Relaxed structures: P42/mnm TaO2(100) on I-43d Bi4Si3O12(110)

10 cells of TaO2(100) on 2 of Bi4Si3O12(110), with [010] along [001]; the film is strained by +3.5% and +1.5% in the plane and −3.5% along its normal. The learned potential PET-MAD placed the film on the substrate, for up to three pairs of terminations. DFT then relaxed up to 6 Å on each side of the interface, with the rest of the substrate held and the rest of the film rigid, and the same atoms of each slab alone.

The strained slab of P42/mnm TaO2(100) alone (100 O and 50 Ta atoms), relaxed in r2SCAN+rVV10:
150
Lattice="5.9114 8.3599 0 -11.8227 8.3599 0 0 0 25.6" pbc="T T F"
O 2.118 3.963 6.719
O 2.703 9.823 6.719
O -5.02 9.098 6.806
O -1.902 13.163 6.807
O -5.193 3.738 7.15
O 0.124 6.18 7.103
O -9.913 7.017 7.112
O -2.232 7.859 7.113
O 5.455 8.68 7.103
O -6.897 11.214 7.15
Ta 1.038 4.733 8.118
Ta -3.921 8.234 8.111
Ta 3.787 9.06 8.12
Ta 1.604 10.636 8.094
Ta -8.57 11.562 8.095
Ta -3.083 13.911 8.111
Ta -1.302 6.67 8.211
Ta -5.431 15.859 8.211
Ta -6.069 9.872 8.264
Ta -0.823 12.431 8.264
O -0.896 4.759 8.933
O 4.456 7.245 8.932
O 1.432 2.944 9.013
O -3.212 6.394 8.954
O -5.647 7.963 9.048
O 1.967 8.835 9.011
O -8.023 9.763 8.974
O -0.275 10.553 8.973
O -2.763 12.193 9.049
O -5.053 13.967 8.955
O -1.172 1.854 9.349
O -3.508 3.526 9.338
O 1.808 6.017 9.348
O -8.262 6.859 9.338
O -2.933 9.36 9.339
O -7.658 12.732 9.338
O -5.814 5.255 9.476
O -0.486 7.763 9.503
O -10.583 8.633 9.503
O -5.26 11.134 9.476
Ta -1.72 3.587 10.442
Ta 3.621 6.079 10.442
Ta 0.534 2.017 10.545
Ta -3.951 5.205 10.478
Ta -6.561 6.983 10.526
Ta 1.394 7.679 10.544
Ta -8.691 8.534 10.491
Ta -1.21 9.514 10.491
Ta -3.382 11.005 10.527
Ta -5.928 12.873 10.479
O 0.085 3.689 11.535
O -2.235 5.337 11.511
O -4.613 6.917 11.465
O 3.121 7.814 11.535
O 0.712 9.415 11.476
O -9.426 10.313 11.476
O -4.095 12.819 11.465
O -6.375 14.534 11.511
O -6.982 8.68 11.582
O -1.641 11.173 11.582
O -0.196 0.684 11.806
O -2.572 2.375 11.813
O -4.904 4.044 11.8
O 2.766 4.87 11.812
O -7.295 5.669 11.801
O 0.379 6.546 11.806
O -9.666 7.416 11.822
O -1.939 8.223 11.822
O -4.378 9.877 11.801
O -6.706 11.588 11.8
Ta 0.967 4.855 12.877
Ta -1.398 6.527 12.877
Ta -3.762 8.199 12.877
Ta 3.923 9.035 12.877
Ta -6.127 9.871 12.877
Ta 1.558 10.707 12.877
Ta -8.491 11.543 12.877
Ta -0.807 12.379 12.877
Ta -3.171 14.051 12.877
Ta -5.536 15.723 12.877
O 1.549 3.166 13.974
O -0.816 4.838 13.974
O -3.18 6.51 13.974
O 4.504 7.346 13.974
O -5.545 8.182 13.974
O 2.14 9.018 13.974
O -7.909 9.854 13.974
O -0.225 10.69 13.974
O -2.589 12.362 13.974
O -4.954 14.034 13.974
O -1.145 1.865 14.26
O -3.509 3.537 14.26
O -5.874 5.209 14.26
O 1.811 6.045 14.26
O -8.238 6.881 14.26
O -0.553 7.717 14.26
O -10.603 8.553 14.26
O -2.918 9.389 14.26
O -5.283 11.061 14.26
O -7.647 12.733 14.26
Ta 0.685 1.947 15.256
Ta -1.68 3.619 15.256
Ta -4.044 5.291 15.256
Ta 3.641 6.127 15.256
Ta -6.409 6.963 15.256
Ta 1.276 7.799 15.256
Ta -8.773 8.635 15.256
Ta -1.088 9.471 15.256
Ta -3.453 11.143 15.256
Ta -5.817 12.815 15.256
O 0.109 3.642 16.387
O -2.255 5.314 16.387
O -4.62 6.986 16.387
O 3.065 7.822 16.387
O -6.984 8.658 16.387
O 0.7 9.494 16.387
O -9.349 10.33 16.387
O -1.664 11.166 16.387
O -4.029 12.838 16.387
O -6.393 14.51 16.387
O -0.103 0.823 16.785
O -2.467 2.495 16.785
O -4.832 4.167 16.785
O 2.853 5.003 16.785
O -7.196 5.839 16.785
O 0.489 6.675 16.785
O -9.561 7.511 16.785
O -1.876 8.347 16.785
O -4.241 10.019 16.785
O -6.605 11.691 16.785
Ta 0.972 4.852 17.579
Ta -1.393 6.524 17.579
Ta -3.757 8.196 17.579
Ta 3.928 9.032 17.579
Ta -6.122 9.868 17.579
Ta 1.563 10.704 17.579
Ta -8.486 11.54 17.579
Ta -0.801 12.376 17.579
Ta -3.166 14.048 17.579
Ta -5.53 15.72 17.579
O 1.963 3.745 18.826
O -0.402 5.417 18.826
O -2.767 7.089 18.826
O 4.918 7.925 18.826
O -5.131 8.761 18.826
O 2.554 9.597 18.826
O -7.496 10.433 18.826
O 0.189 11.269 18.826
O -2.175 12.941 18.826
O -4.54 14.613 18.826
